Relaxed surfaces of Nb3Sn5Ru8Sr2 (I4/mmm)

Miller indices refer to the conventional cell with roughly a = 4.5 Å, c = 33.8 Å. A slab's termination, or an adsorbate's site, needn't be the most stable one. Unless it was free, the lattice is the bulk crystal's, which may come from another functional.

A (215) slab (18 Nb, 48 Ru, 30 Sn and 12 Sr atoms), relaxed in r2SCAN+rVV10 with the first 42 atoms held:
108
Lattice="9.9953 0 0 -4.9977 17.9023 0 0 0 27.6925" pbc="T T F"
Ru 6.997 8.385 11.63
Sn -1.999 14.919 11.812
Sn 5.997 0.26 11.91
Sn -1 3.627 11.972
Sn 1.999 6.995 12.034
Sn 4.998 10.238 12.132
Ru -3.998 16.772 12.314
Ru 3.998 2.139 12.405
Ru 6.997 5.395 12.499
Ru 0 8.664 12.589
Nb 8.996 0.505 12.88
Nb 1.999 3.906 12.932
Sr -1.999 11.303 12.863
Nb 4.998 7.308 12.984
Sr 1 14.412 13
Ru -1 17.051 13.274
Ru 6.997 2.418 13.364
Ru 0 5.674 13.459
Ru 2.999 8.943 13.549
Sn 3.998 15.477 13.731
Sn 1.999 0.818 13.83
Sn 4.998 4.185 13.891
Sn -1.999 7.553 13.953
Sn 1 10.796 14.051
Ru 1.999 17.33 14.234
Ru 0 2.697 14.324
Ru 2.999 5.953 14.419
Ru 5.997 9.222 14.509
Nb 4.998 1.063 14.799
Sr 3.998 11.861 14.783
Nb 7.996 4.465 14.851
Nb 1 7.866 14.903
Sr -2.999 14.97 14.92
Ru 4.998 17.609 15.194
Ru 2.999 2.976 15.284
Ru 5.997 6.232 15.378
Ru -1 9.501 15.469
Sn 7.996 1.376 15.749
Sn 0 16.035 15.651
Sn 1 4.744 15.811
Sn 3.998 8.111 15.873
Sn -2.999 11.354 15.971
Ru 1.888 3.925 7.964
Sn 0.039 5.749 8.027
Ru 4.749 6.968 7.968
Sn 2.832 8.742 8.158
Ru 1.916 1.04 8.851
Ru 5.155 4.188 8.903
Ru -1.822 7.338 8.917
Sr 5.984 9.708 8.885
Sr -1.011 13.512 8.969
Nb 2.975 5.975 9.085
Nb 0.028 2.747 9.178
Nb 1.804 17.485 9.157
Ru 5.135 1.256 9.589
Ru 8.064 4.475 9.648
Ru -2.72 16.258 9.566
Ru 1.011 7.717 9.694
Sn 1.978 14.443 9.779
Sn 4.909 17.539 9.851
Sn 3.082 3.031 10.071
Sn 6.043 6.39 10.141
Sn -0.978 9.589 10.153
Ru 0.072 16.183 10.364
Ru 7.991 1.519 10.477
Ru 0.998 4.787 10.6
Ru 3.998 8.078 10.63
Sr 2.029 10.73 10.837
Sr 5.049 14.047 10.807
Nb 3.042 0.027 10.949
Nb 6.051 3.327 10.947
Nb -1.009 6.638 11.047
Ru 2.968 16.496 11.305
Ru 0.962 1.837 11.469
Ru 3.99 5.131 11.546
Ru -1.98 17.891 16.139
Ru 6.039 3.278 16.252
Ru -0.991 6.507 16.346
Ru 2.007 9.746 16.496
Nb 0.996 1.705 16.705
Nb 4.009 5.034 16.791
Nb 6.98 8.332 16.892
Sr -0.055 12.232 16.956
Sr 2.955 15.553 16.959
Ru 5.995 0.346 17.163
Ru 8.974 3.618 17.179
Ru 1.944 6.845 17.315
Ru 4.891 10.082 17.416
Sn 3.919 2.02 17.625
Sn -4.032 16.682 17.645
Sn 6.999 5.429 17.921
Sn -0.038 8.683 17.917
Sn 2.986 11.83 18.02
Ru 8.968 0.669 18.101
Ru 4.832 7.102 18.149
Ru 1.878 3.944 18.179
Ru -2.291 10.063 18.161
Nb 6.985 2.409 18.623
Nb 0.081 5.575 18.573
Nb 3.143 8.88 18.643
Ru 1.791 1.038 18.845
Sr 5.972 12.804 18.765
Ru 4.837 4.203 18.899
Sr -0.991 16.562 18.883
Sn 2.144 17.558 19.645
Sn -0.105 2.657 19.673
Ru 5.234 1.449 19.779
Sn 2.961 5.93 19.758
